Relaxed structures from a DFT study of these cases:
- MoOCl4 adsorbed on a full inhibitor layer of butanethiol (bound by BuSH → C4H9S* + ½ H2; 5.9 per nm²) on bare Mo(110)
- the reaction MoOCl4 → MoCl4* + O* at a full inhibitor layer of butanethiol (bound by BuSH → C4H9S* + ½ H2; 5.9 per nm²) on bare Mo(110)
- the reaction [C4H9S]* + MoOCl4 → Cl* + [C4H9S]MoOCl3* at a full inhibitor layer of butanethiol (bound by BuSH → C4H9S* + ½ H2; 5.9 per nm²) on bare Mo(110)
- the reaction MoOCl4 → MoOCl4* (between the inhibitors) at a full inhibitor layer of butanethiol (bound by BuSH → C4H9S* + ½ H2; 5.9 per nm²) on bare Mo(110)
- MoOCl4 adsorbed on a full inhibitor layer of butanethiol (bound by BuSH → C4H9S* + ½ H2; 5.9 per nm²), less one molecule per cell, on bare Mo(110)
- the reaction MoOCl4 → MoOCl3* + Cl* at a full inhibitor layer of butanethiol (bound by BuSH → C4H9S* + ½ H2; 5.9 per nm²), less one molecule per cell, on bare Mo(110)

They can include metastable forms and reference structures, such as a clean host or a free molecule. Learned potentials proposed many of the starting structures, and made any amorphous part.

A slab (C36Cl4H81Mo89OS9), relaxed in r2SCAN+rVV10 with the first 44 atoms held:
220
Lattice="12.9631 0 0 -6.1003 11.8623 0 0 0 30" pbc="T T F"
Mo 6.482 0 6
Mo 9.15 0.539 6
Mo 11.819 1.078 6
Mo 1.525 1.618 6
Mo 4.194 2.157 6
Mo 6.863 2.696 6
Mo 9.532 3.235 6
Mo -0.762 3.774 6
Mo 1.906 4.314 6
Mo 4.575 4.853 6
Mo 7.244 5.392 6
Mo -3.05 5.931 6
Mo -0.381 6.47 6
Mo 2.288 7.01 6
Mo 4.957 7.549 6
Mo 7.625 8.088 6
Mo -2.669 8.627 6
Mo 0 9.166 6
Mo 2.669 9.706 6
Mo 5.338 10.245 6
Mo -4.957 10.784 6
Mo -2.288 11.323 6
Mo 0 0 8.223
Mo 2.669 0.539 8.223
Mo 5.338 1.078 8.223
Mo 8.007 1.618 8.223
Mo 10.676 2.157 8.223
Mo 0.381 2.696 8.223
Mo 3.05 3.235 8.223
Mo 5.719 3.774 8.223
Mo 8.388 4.314 8.223
Mo -1.906 4.853 8.223
Mo 0.763 5.392 8.223
Mo 3.431 5.931 8.223
Mo 6.1 6.47 8.223
Mo 8.769 7.01 8.223
Mo -1.525 7.549 8.223
Mo 1.144 8.088 8.223
Mo 3.813 8.627 8.223
Mo 6.482 9.166 8.223
Mo -3.813 9.706 8.223
Mo -1.144 10.245 8.223
Mo 1.525 10.784 8.223
Mo 4.194 11.323 8.223
Mo 11.79 1.102 10.417
Mo 6.838 2.721 10.434
Mo 1.89 4.341 10.447
Mo 7.249 5.38 10.448
Mo -3.052 5.945 10.448
Mo 2.295 6.999 10.448
Mo 7.608 8.096 10.437
Mo -2.653 8.615 10.438
Mo 2.648 9.716 10.423
Mo 5.348 10.22 10.432
Mo -4.954 10.783 10.443
Mo -2.306 11.34 10.425
Mo 0.393 11.845 10.433
Mo 9.141 0.539 10.451
Mo 1.547 1.611 10.455
Mo 4.178 2.164 10.475
Mo 9.547 3.242 10.499
Mo -0.768 3.77 10.469
Mo 4.555 4.855 10.464
Mo -0.408 6.472 10.469
Mo 4.97 7.543 10.46
Mo 0.013 9.169 10.457
Mo 6.831 11.86 12.525
Mo 5.33 1.048 12.583
Mo 7.959 1.594 12.566
Mo 0.361 2.666 12.58
Mo 0.834 5.391 12.632
Mo 6.117 6.471 12.595
Mo 8.797 6.979 12.583
Mo 1.174 8.081 12.588
Mo 3.829 8.611 12.57
Mo -3.772 9.675 12.551
Mo -1.133 10.245 12.565
Mo 4.208 11.272 12.557
Mo 10.604 2.075 12.749
Mo 3.07 3.221 12.673
Mo 5.777 3.776 12.665
Mo 8.372 4.322 12.663
Mo -1.869 4.827 12.741
Mo 3.451 5.927 12.698
Mo -1.491 7.544 12.694
Mo 6.509 9.178 12.745
Mo 2.598 0.483 12.755
Mo 1.53 10.789 12.754
S -4.992 10.818 14.328
S 9.134 0.534 14.368
S 3.946 1.788 14.407
S -1.043 3.274 14.424
S 5.167 7.91 14.429
S 0.174 9.446 14.412
S -2.81 6.505 14.511
S 2.185 5.068 14.621
S 7.146 3.696 14.697
H 7.367 5.961 15.568
H 2.332 7.23 15.689
H -2.646 8.553 15.716
H 5.025 9.769 15.869
H 0.898 0.607 15.973
H 4.199 3.496 15.99
C 7.103 4.999 16.015
H 0.073 11.215 15.963
H 8.992 2.103 16.112
C 4.005 2.434 16.144
H -0.89 4.865 16.132
C 2.131 6.228 16.078
C -2.834 7.537 16.072
C 5.037 8.702 16.109
C 0.067 10.135 16.136
C -5.118 11.384 16.079
C 9.03 1.013 16.16
C -1.049 3.79 16.202
H 6.066 5.049 16.362
H 1.096 6.193 16.428
H 9.092 7.472 16.41
H -3.009 11.199 16.377
H 8.054 0.657 16.496
H 2.99 2.321 16.532
H 4.047 8.423 16.477
H -0.924 9.853 16.496
H 6.901 10.995 16.463
H 11.119 0.738 16.563
H 6.028 1.885 16.56
H 0.984 3.256 16.606
H 10.9 3.61 16.565
H 2.139 9.904 16.646
H 9.071 4.606 16.746
H 7.105 8.557 16.661
H 4.122 5.896 16.801
H -0.842 7.168 16.77
C -3.936 10.996 16.93
C 10.156 0.523 17.042
C 5.048 1.815 17.046
C 0.004 3.153 17.085
C 8.045 4.586 17.133
C 6.121 8.341 17.097
C 1.156 9.702 17.092
H -3.954 9.921 17.135
H 4.836 0.755 17.206
H -0.187 2.084 17.208
C 3.092 5.801 17.169
C -1.87 7.101 17.152
H 3.997 11.299 17.164
H 6.097 7.267 17.3
H 1.1 8.622 17.258
H 7.837 3.546 17.41
H 2.94 4.74 17.393
H -2.048 6.054 17.409
H 2.206 0.988 18
H 8.165 6.493 18.134
H 5.245 3.624 18.185
H 3.043 7.668 18.244
H -1.884 9.002 18.164
H 5.943 10.192 18.177
H 1.048 11.523 18.224
C -3.943 11.782 18.234
H 10.155 2.292 18.263
H 0.164 4.918 18.298
C 10.082 1.208 18.41
C 5.07 2.559 18.384
C 7.952 5.449 18.386
C -2.008 7.946 18.417
C 5.941 9.12 18.401
C 1.015 10.446 18.422
C 0.012 3.843 18.452
C 2.923 6.601 18.457
H -1.855 11.314 18.612
H 9.092 1.032 18.844
H 6.921 5.431 18.757
H 1.896 6.479 18.818
H -3.025 7.849 18.811
H 4.948 8.903 18.809
H 0.025 10.251 18.846
H -4.891 11.631 18.76
H 7.111 2.054 18.916
H 4.082 2.496 18.853
H -0.979 3.743 18.91
H 12.151 0.823 18.962
H 2.068 3.385 18.972
H 9.931 4.98 19.142
H 0.016 7.655 19.136
H 8.005 9 19.063
H 3.079 10.211 19.053
H 4.932 6.313 19.215
C -2.8 11.396 19.152
C 11.149 0.747 19.392
C 6.113 2.043 19.364
C 1.068 3.309 19.409
C 8.893 4.985 19.488
C 3.899 6.182 19.546
C -1.011 7.562 19.501
C 6.999 8.824 19.453
C 2.07 10.084 19.455
H -2.985 10.434 19.633
H 5.893 1.024 19.687
H 0.899 2.262 19.669
H 4.899 11.571 19.692
H 8.647 3.972 19.814
H 3.765 5.132 19.816
H -1.159 6.53 19.826
H 6.952 7.786 19.79
H 1.965 9.049 19.783
H 3.447 0.295 19.919
H 11.139 1.35 20.301
H 6.139 2.659 20.264
H 1.076 3.872 20.343
H 6.885 9.462 20.33
H 1.977 10.716 20.34
H 8.842 5.639 20.361
H -1.119 8.206 20.375
H 3.765 6.776 20.451
Cl -5.183 11.799 21.718
Cl -3.475 9.08 21.936
Cl -0.808 10.862 21.939
Cl 3.56 1.709 22.079
Mo -3.033 11.315 22.515
O -3.134 11.275 24.157

A slab (C36Cl4H81Mo89OS9), relaxed in r2SCAN+rVV10 with the first 44 atoms held:
220
Lattice="12.9631 0 0 -6.1003 11.8623 0 0 0 30" pbc="T T F"
Mo 6.482 0 6
Mo 9.15 0.539 6
Mo 11.819 1.078 6
Mo 1.525 1.618 6
Mo 4.194 2.157 6
Mo 6.863 2.696 6
Mo 9.532 3.235 6
Mo -0.762 3.774 6
Mo 1.906 4.314 6
Mo 4.575 4.853 6
Mo 7.244 5.392 6
Mo -3.05 5.931 6
Mo -0.381 6.47 6
Mo 2.288 7.01 6
Mo 4.957 7.549 6
Mo 7.625 8.088 6
Mo -2.669 8.627 6
Mo 0 9.166 6
Mo 2.669 9.706 6
Mo 5.338 10.245 6
Mo -4.957 10.784 6
Mo -2.288 11.323 6
Mo 0 0 8.223
Mo 2.669 0.539 8.223
Mo 5.338 1.078 8.223
Mo 8.007 1.618 8.223
Mo 10.676 2.157 8.223
Mo 0.381 2.696 8.223
Mo 3.05 3.235 8.223
Mo 5.719 3.774 8.223
Mo 8.388 4.314 8.223
Mo -1.906 4.853 8.223
Mo 0.763 5.392 8.223
Mo 3.431 5.931 8.223
Mo 6.1 6.47 8.223
Mo 8.769 7.01 8.223
Mo -1.525 7.549 8.223
Mo 1.144 8.088 8.223
Mo 3.813 8.627 8.223
Mo 6.482 9.166 8.223
Mo -3.813 9.706 8.223
Mo -1.144 10.245 8.223
Mo 1.525 10.784 8.223
Mo 4.194 11.323 8.223
Mo 11.792 1.094 10.408
Mo 6.849 2.716 10.446
Mo -0.759 3.764 10.449
Mo 1.893 4.327 10.442
Mo 7.249 5.379 10.44
Mo 2.304 7 10.426
Mo 7.605 8.098 10.431
Mo -2.652 8.609 10.435
Mo 0.005 9.169 10.445
Mo 2.655 9.717 10.434
Mo 5.344 10.231 10.433
Mo -4.957 10.786 10.434
Mo -2.307 11.345 10.421
Mo 9.127 0.534 10.477
Mo 1.557 1.622 10.473
Mo 4.192 2.15 10.457
Mo 9.535 3.247 10.501
Mo 4.547 4.848 10.464
Mo -3.042 5.944 10.458
Mo -0.406 6.463 10.489
Mo 4.972 7.554 10.454
Mo 0.407 11.854 10.458
Mo 12.897 0.005 12.54
Mo -3.797 9.678 12.543
Mo -1.169 10.261 12.545
Mo 5.305 1.05 12.577
Mo 10.659 2.126 12.635
Mo 0.361 2.69 12.581
Mo 5.771 3.786 12.629
Mo 0.81 5.401 12.606
Mo 3.45 5.923 12.624
Mo 6.114 6.47 12.603
Mo 8.776 6.996 12.571
Mo 1.211 8.067 12.569
Mo 3.824 8.614 12.581
Mo 4.2 11.313 12.6
Mo 2.582 0.474 12.745
Mo 8.004 1.596 12.713
Mo 8.389 4.316 12.652
Mo -1.475 7.589 12.749
Mo 6.512 9.19 12.721
Mo 3.066 3.234 12.773
Mo -1.867 4.843 12.801
Mo 1.462 10.734 12.772
S 0.002 9.199 14.339
S -5 10.818 14.317
S 8.883 0.116 14.44
S 3.914 1.681 14.415
S -1.07 3.166 14.437
S -2.817 6.425 14.428
S 5.237 7.916 14.401
S 2.261 4.842 14.527
S 7.163 3.424 14.571
H 4.22 5.522 15.733
H 7.336 5.52 15.733
H 2.959 6.761 15.754
C 3.158 5.701 15.926
H 5.324 9.643 15.999
H 1.133 0.516 16.082
H 11.687 1.512 16.09
H 4.163 3.267 16.13
C 7.148 4.504 16.088
C 5.275 8.56 16.136
C -5.007 11.286 16.104
C 3.976 2.195 16.189
C -1.21 2.598 16.186
C -2.824 6.902 16.209
H -2.782 7.993 16.173
C -0.073 9.5 16.164
H -0.101 10.591 16.238
C 8.76 0.437 16.27
H 8.879 1.519 16.323
H -2.927 10.845 16.266
H 7.731 0.194 16.543
H 6.013 1.655 16.513
H 0.9 2.728 16.517
H 6.123 4.448 16.465
H 7.356 8.196 16.498
H -1.038 9.112 16.494
H 2.022 9.174 16.452
H 6.989 10.977 16.505
H 2.973 2.039 16.59
H 10.807 2.972 16.581
H -0.747 6.491 16.567
H 9.154 6.615 16.58
H 4.296 8.316 16.558
H 9.151 4.133 16.724
H 4.672 11.699 16.739
H 1.017 7.82 16.943
C 1.079 8.914 16.949
C -3.843 10.691 16.854
H 4.862 0.434 17.048
C 5.046 1.511 17.008
C -0.025 3.004 17.038
C -1.717 6.31 17.048
C 6.395 8.037 17.003
H -3.976 9.609 16.952
C 8.137 4.031 17.129
H -1.839 5.224 17.097
H 6.284 6.958 17.141
H 0.008 4.091 17.151
H 3.457 10.531 17.216
C 3.667 11.6 17.163
H 7.977 2.967 17.318
C 2.763 5.273 17.328
H 2.686 4.187 17.401
H 1.772 5.665 17.575
H 4.781 5.392 18.049
H 2.534 0.541 18.108
H -0.072 1.238 18.245
H 6.504 9.814 18.202
C -3.684 11.322 18.229
C 3.795 5.774 18.341
H 8.196 5.846 18.284
H 3.867 6.863 18.272
H -1.613 10.682 18.342
C 5.085 2.089 18.424
C -0.09 2.321 18.402
H 5.183 3.18 18.354
H -1.615 7.985 18.394
C 6.38 8.739 18.36
C 1.066 9.441 18.384
H 1.154 10.533 18.358
H 9.916 1.434 18.469
C 8.032 4.779 18.453
C -1.743 6.9 18.458
C 9.733 0.357 18.565
H 7.179 1.721 18.807
H 7.009 4.691 18.84
H 5.387 8.622 18.808
H 3.149 9.014 18.817
H -4.592 11.185 18.825
H 4.13 1.904 18.927
H -1.056 2.54 18.872
H 2.01 2.541 18.893
H -2.731 6.749 18.901
H 8.43 8.256 18.887
H 0.099 9.237 18.85
H 8.723 0.26 18.972
H 0.314 6.44 18.958
C -2.497 10.752 18.98
H 10.038 4.277 19.101
H 5.645 11.657 19.188
C 6.212 1.529 19.274
C 1.033 2.718 19.347
C 7.433 8.244 19.337
C 2.161 8.856 19.258
H 6.107 0.451 19.417
C -0.686 6.313 19.378
H 2.024 7.783 19.389
H -2.708 9.754 19.367
C 9.017 4.265 19.494
H -0.848 5.243 19.531
H 0.979 3.777 19.602
C 4.62 11.619 19.556
H 7.226 7.224 19.664
H 8.784 3.238 19.785
C 3.503 5.365 19.778
H 4.386 10.578 19.775
H -2.224 11.4 19.813
H 3.522 4.28 19.896
H 2.518 5.71 20.101
H 7.478 8.872 20.227
H 2.153 9.311 20.249
H 6.216 1.976 20.269
H 0.999 2.14 20.272
H 9.005 4.878 20.396
H -0.708 6.801 20.354
H 10.694 0.301 20.501
H 4.24 5.789 20.462
Cl -0.338 10.307 21.742
Cl -4.78 11.023 21.735
Cl -2.912 8.394 21.755
Cl 3.881 1.051 21.968
Mo -2.566 10.629 22.405
O -2.582 10.552 24.049

A slab (C36Cl4H81Mo89OS9, net moment 0.9 μB), relaxed in r2SCAN+rVV10 with the first 44 atoms held:
220
Lattice="12.9631 0 0 -6.1003 11.8623 0 0 0 30" pbc="T T F"
Mo 6.482 0 6
Mo 9.15 0.539 6
Mo 11.819 1.078 6
Mo 1.525 1.618 6
Mo 4.194 2.157 6
Mo 6.863 2.696 6
Mo 9.532 3.235 6
Mo -0.762 3.774 6
Mo 1.906 4.314 6
Mo 4.575 4.853 6
Mo 7.244 5.392 6
Mo -3.05 5.931 6
Mo -0.381 6.47 6
Mo 2.288 7.01 6
Mo 4.957 7.549 6
Mo 7.625 8.088 6
Mo -2.669 8.627 6
Mo 0 9.166 6
Mo 2.669 9.706 6
Mo 5.338 10.245 6
Mo -4.957 10.784 6
Mo -2.288 11.323 6
Mo 0 0 8.223
Mo 2.669 0.539 8.223
Mo 5.338 1.078 8.223
Mo 8.007 1.618 8.223
Mo 10.676 2.157 8.223
Mo 0.381 2.696 8.223
Mo 3.05 3.235 8.223
Mo 5.719 3.774 8.223
Mo 8.388 4.314 8.223
Mo -1.906 4.853 8.223
Mo 0.763 5.392 8.223
Mo 3.431 5.931 8.223
Mo 6.1 6.47 8.223
Mo 8.769 7.01 8.223
Mo -1.525 7.549 8.223
Mo 1.144 8.088 8.223
Mo 3.813 8.627 8.223
Mo 6.482 9.166 8.223
Mo -3.813 9.706 8.223
Mo -1.144 10.245 8.223
Mo 1.525 10.784 8.223
Mo 4.194 11.323 8.223
Mo 11.79 1.101 10.418
Mo 6.837 2.722 10.436
Mo 1.889 4.34 10.446
Mo 7.25 5.378 10.446
Mo -3.051 5.945 10.448
Mo 2.294 6.998 10.447
Mo 7.609 8.095 10.436
Mo -2.653 8.614 10.437
Mo 2.648 9.717 10.423
Mo 5.348 10.22 10.431
Mo -4.953 10.783 10.443
Mo -2.306 11.341 10.425
Mo 0.393 11.844 10.432
Mo 9.14 0.54 10.45
Mo 1.547 1.612 10.453
Mo 4.178 2.164 10.474
Mo 9.549 3.243 10.5
Mo -0.768 3.769 10.47
Mo 4.556 4.855 10.463
Mo -0.408 6.472 10.47
Mo 4.97 7.542 10.458
Mo 0.013 9.169 10.457
Mo 6.83 11.861 12.523
Mo 5.329 1.047 12.582
Mo 7.959 1.595 12.567
Mo 0.362 2.667 12.581
Mo 0.834 5.392 12.634
Mo 6.119 6.469 12.591
Mo 8.795 6.978 12.58
Mo 1.174 8.081 12.588
Mo 3.826 8.614 12.564
Mo -3.774 9.676 12.55
Mo -1.134 10.247 12.566
Mo 4.206 11.274 12.557
Mo 10.605 2.075 12.749
Mo 3.068 3.221 12.67
Mo 5.774 3.777 12.667
Mo 8.372 4.322 12.663
Mo -1.87 4.83 12.746
Mo 3.45 5.93 12.702
Mo -1.491 7.548 12.695
Mo 6.507 9.178 12.742
Mo 2.598 0.483 12.758
Mo 1.53 10.789 12.755
S -4.993 10.818 14.324
S 9.131 0.53 14.371
S 3.949 1.795 14.405
S -1.043 3.273 14.425
S 5.159 7.897 14.421
S 0.173 9.444 14.412
S -2.81 6.505 14.508
S 2.186 5.062 14.623
S 7.148 3.696 14.697
H 7.372 5.958 15.571
H 2.327 7.219 15.698
H -2.654 8.54 15.73
H 5.012 9.746 15.871
H 0.88 0.585 15.986
H 4.204 3.496 15.993
C 7.108 4.996 16.018
H 0.061 11.2 15.976
H 8.973 2.083 16.128
C 4.013 2.433 16.145
H -0.902 4.846 16.149
C 2.129 6.216 16.085
C -2.837 7.521 16.08
C 5.029 8.677 16.106
C 0.065 10.119 16.142
C -5.127 11.362 16.08
C 9.026 0.993 16.167
C -1.049 3.769 16.21
H 6.071 5.045 16.364
H 1.093 6.178 16.434
H 9.089 7.449 16.416
H -3.017 11.174 16.365
H 8.057 0.62 16.503
H 6.038 1.881 16.55
H 3.001 2.316 16.536
H 4.042 8.393 16.475
H -0.924 9.826 16.501
H 6.895 10.961 16.459
H 11.121 0.739 16.559
H 0.99 3.245 16.602
H 10.903 3.575 16.573
H 2.139 9.9 16.649
H 9.076 4.599 16.749
H 7.1 8.535 16.651
H 4.12 5.879 16.806
H -0.844 7.149 16.773
C -3.941 10.975 16.925
C 10.162 0.511 17.041
C 5.061 1.813 17.041
C 0.011 3.135 17.085
C 8.049 4.581 17.136
C 6.118 8.319 17.09
C 1.158 9.689 17.095
H -3.96 9.902 17.136
H 4.847 0.755 17.206
H -0.173 2.064 17.206
C 3.09 5.786 17.175
C -1.871 7.083 17.156
H 4.015 11.286 17.158
H 6.095 7.246 17.298
H 1.109 8.607 17.255
H 7.839 3.541 17.413
H 2.935 4.726 17.398
H -2.051 6.036 17.414
H 2.208 0.974 17.982
H 8.168 6.487 18.138
H 5.265 3.625 18.176
H -1.885 8.985 18.17
H 5.939 10.174 18.161
H 1.029 11.503 18.238
C -3.936 11.768 18.224
H 10.15 2.272 18.273
H 0.168 4.897 18.303
H 3.041 7.652 18.252
C 10.087 1.186 18.414
C 5.092 2.56 18.378
C 7.956 5.444 18.389
C -2.004 7.928 18.423
C 5.938 9.103 18.39
C 1.011 10.425 18.428
C 0.021 3.82 18.455
C 2.923 6.585 18.463
H -1.846 11.292 18.576
H 9.099 1 18.848
H 6.924 5.425 18.758
H 1.896 6.461 18.826
H -3.019 7.83 18.823
H 4.944 8.887 18.799
H -4.877 11.619 18.764
H 7.134 2.045 18.893
H 4.108 2.497 18.855
H -0.969 3.715 18.914
H 0.026 10.216 18.856
H 12.16 0.811 18.96
H 2.08 3.365 18.97
H 9.933 4.971 19.147
H 0.024 7.634 19.126
H 8.002 8.99 19.057
H 3.081 10.206 19.052
C -2.782 11.389 19.129
H 4.934 6.3 19.22
C 11.16 0.727 19.391
C 6.141 2.043 19.35
C 1.081 3.287 19.407
C 6.995 8.813 19.443
C 8.896 4.98 19.493
C -1 7.545 19.5
C 2.074 10.071 19.457
C 3.901 6.165 19.551
H -2.965 10.438 19.63
H 5.914 1.03 19.686
H 0.915 2.241 19.671
H 4.916 11.549 19.687
H 8.646 3.969 19.822
H 3.769 5.114 19.821
H -1.148 6.514 19.83
H 6.948 7.778 19.789
H 1.979 9.034 19.785
H 3.481 0.299 19.88
H 6.177 2.664 20.246
H 11.148 1.325 20.303
H 1.09 3.849 20.342
H 6.875 9.458 20.313
H 1.976 10.7 20.342
H 8.845 5.637 20.363
H -1.102 8.193 20.373
H 3.766 6.758 20.457
Cl -5.131 11.846 21.715
Cl -0.726 10.939 21.828
Cl 3.615 1.797 21.943
Cl -3.399 9.142 21.944
Mo -2.942 11.401 22.48
O -2.97 11.414 24.126

A slab (C36Cl4H81Mo89OS9), relaxed in r2SCAN+rVV10 with the first 44 atoms held:
220
Lattice="12.9631 0 0 -6.1003 11.8623 0 0 0 30" pbc="T T F"
Mo 6.482 0 6
Mo 9.15 0.539 6
Mo 11.819 1.078 6
Mo 1.525 1.618 6
Mo 4.194 2.157 6
Mo 6.863 2.696 6
Mo 9.532 3.235 6
Mo -0.762 3.774 6
Mo 1.906 4.314 6
Mo 4.575 4.853 6
Mo 7.244 5.392 6
Mo -3.05 5.931 6
Mo -0.381 6.47 6
Mo 2.288 7.01 6
Mo 4.957 7.549 6
Mo 7.625 8.088 6
Mo -2.669 8.627 6
Mo 0 9.166 6
Mo 2.669 9.706 6
Mo 5.338 10.245 6
Mo -4.957 10.784 6
Mo -2.288 11.323 6
Mo 0 0 8.223
Mo 2.669 0.539 8.223
Mo 5.338 1.078 8.223
Mo 8.007 1.618 8.223
Mo 10.676 2.157 8.223
Mo 0.381 2.696 8.223
Mo 3.05 3.235 8.223
Mo 5.719 3.774 8.223
Mo 8.388 4.314 8.223
Mo -1.906 4.853 8.223
Mo 0.763 5.392 8.223
Mo 3.431 5.931 8.223
Mo 6.1 6.47 8.223
Mo 8.769 7.01 8.223
Mo -1.525 7.549 8.223
Mo 1.144 8.088 8.223
Mo 3.813 8.627 8.223
Mo 6.482 9.166 8.223
Mo -3.813 9.706 8.223
Mo -1.144 10.245 8.223
Mo 1.525 10.784 8.223
Mo 4.194 11.323 8.223
Mo 9.155 0.552 10.41
Mo 11.818 1.106 10.421
Mo 6.83 2.707 10.412
Mo 4.52 4.857 10.431
Mo 7.261 5.375 10.43
Mo -0.401 6.473 10.415
Mo 4.98 7.559 10.417
Mo 7.636 8.108 10.446
Mo 2.647 9.729 10.421
Mo 5.365 10.226 10.43
Mo -4.962 10.771 10.445
Mo 6.472 0.017 10.473
Mo 1.544 1.627 10.462
Mo 4.184 2.136 10.458
Mo 9.539 3.245 10.523
Mo -0.766 3.782 10.535
Mo 1.915 4.33 10.48
Mo 9.901 5.912 10.472
Mo 2.293 7.013 10.466
Mo -2.669 8.638 10.453
Mo 0.007 9.167 10.479
Mo -2.276 11.311 10.454
Mo 5.696 3.747 12.502
Mo 6.125 6.445 12.524
Mo 4.295 11.318 12.508
Mo 2.653 0.528 12.581
Mo 8.036 1.588 12.578
Mo 0.356 2.629 12.61
Mo 3.523 6.028 12.627
Mo 8.757 6.919 12.58
Mo -1.488 7.523 12.644
Mo 1.125 8.058 12.6
Mo 3.854 8.671 12.609
Mo 1.615 10.821 12.617
Mo -6.065 11.809 12.592
Mo 10.66 2.084 12.733
Mo 0.794 5.512 12.72
Mo -3.82 9.66 12.7
Mo -1.111 10.316 12.672
Mo 5.409 1.05 12.756
Mo 3.011 3.18 12.813
Mo 8.264 4.277 12.775
Mo -1.862 4.819 12.766
Mo 6.492 9.129 12.76
O -2.187 9.079 13.859
S 9.323 0.56 14.36
S 2.444 4.9 14.409
S 5.124 7.647 14.389
S 6.64 2.838 14.48
S -1.15 3.194 14.495
Cl 2.154 9.241 14.479
S -5.365 10.487 14.49
S 9.117 5.659 14.598
S 2.997 1.643 14.704
Cl -0.665 6.239 14.722
Mo -0.412 8.787 14.888
S -0.354 11.233 14.962
H 0.788 1.258 15.635
H 4.766 2.887 15.941
H 7.685 0.379 16.03
C 1.653 1.823 15.985
H 1.378 2.874 15.978
H 10.025 3.197 16.037
H 5.613 4.433 15.956
H 7.147 5.533 15.977
H 7.927 7.123 16.007
C 8.735 0.665 16.118
C 5.748 3.353 16.051
C 1.884 5.288 16.114
C 8.099 6.048 16.082
H 1.688 6.361 16.09
H 3.471 7.39 16.089
C 4.428 7.909 16.101
H 4.207 8.977 16.132
C 11.077 2.952 16.186
H 0.912 4.803 16.189
H 5.987 9.962 16.194
C 6.943 10.483 16.232
H -2.342 11.199 16.315
H 8.783 1.725 16.356
H 11.178 1.881 16.379
H 6.742 11.537 16.443
H 4.67 0.848 16.469
Cl -2.197 8.337 16.51
C -1.351 11.626 16.461
Cl 0.911 8.366 16.969
H 3.054 10.633 17.043
H 4.434 11.738 17.043
H -1.443 4.838 17.13
H 8.03 8.831 17.086
H -4.068 10.312 17.122
H 3.724 5.419 17.232
H 6.247 7.984 17.239
C 3.345 11.684 17.157
C 6.44 2.952 17.335
H -0.19 3.622 17.291
C -1.268 3.772 17.298
H 2.948 3.855 17.331
C 2.751 4.929 17.296
H -3.149 6.189 17.337
H 5.466 6.425 17.271
C 5.273 7.501 17.283
C -5.071 9.901 17.254
H 2.245 0.305 17.391
C 2.143 1.388 17.359
H 6.566 1.866 17.366
H 7.446 3.382 17.373
H 9.028 4.617 17.378
C 8.842 5.693 17.354
H 3.15 1.781 17.526
H -0.764 10.019 17.746
C -0.684 11.102 17.717
H 0.388 11.32 17.691
H 0.239 1.48 18.364
C 9.052 0.323 18.55
C 1.259 1.85 18.51
H 1.192 2.937 18.48
H 5.453 4.468 18.508
H 0.992 4.976 18.523
H 1.865 6.46 18.521
H 7.778 7.163 18.47
H 3.538 7.476 18.549
H 4.387 8.988 18.538
H 9.319 1.381 18.626
H 4.676 2.914 18.57
C 5.659 3.396 18.57
C 2.006 5.379 18.558
C 8.08 6.123 18.599
C 4.542 7.905 18.565
H 7.964 0.284 18.65
C 11.151 3.352 18.664
H 10.066 3.495 18.677
H 7.151 5.555 18.677
C 7.391 10.173 18.668
H 11.309 2.277 18.8
H 6.401 9.728 18.792
H -5.724 11.249 18.781
H 4.92 0.894 19.019
H -2.373 11.487 18.975
C -1.297 11.669 18.988
H -3.631 10.088 19.638
H 4.676 11.377 19.596
H -1.229 5.186 19.671
H 8.444 8.586 19.715
H 3.222 10.378 19.715
C 3.587 11.407 19.692
C -1.187 4.107 19.831
H -3.176 6.596 19.84
C -4.632 9.668 19.754
C 1.771 1.435 19.884
C 6.39 3.083 19.868
H 7.362 3.58 19.897
H 2.781 3.889 19.937
C 2.673 4.972 19.862
C 8.874 5.998 19.889
H 5.447 6.45 19.909
C 5.245 7.522 19.861
H 1.76 0.355 20.019
H 2.802 1.765 20.034
H 6.568 2.01 19.972
H -0.141 3.831 19.967
H 3.669 5.406 19.952
H 6.202 8.03 19.977
H 9.167 4.966 20.085
H -0.841 9.96 20.234
C -0.692 11.043 20.237
H 0.386 11.221 20.286
H 9.449 0.002 20.655
H 1.161 1.876 20.676
H 5.818 3.413 20.737
H 2.087 5.309 20.719
H 8.29 6.342 20.746
H 4.625 7.781 20.722
H -4.997 9.93 20.75
H -1.708 3.886 20.765
H -1.139 11.447 21.149
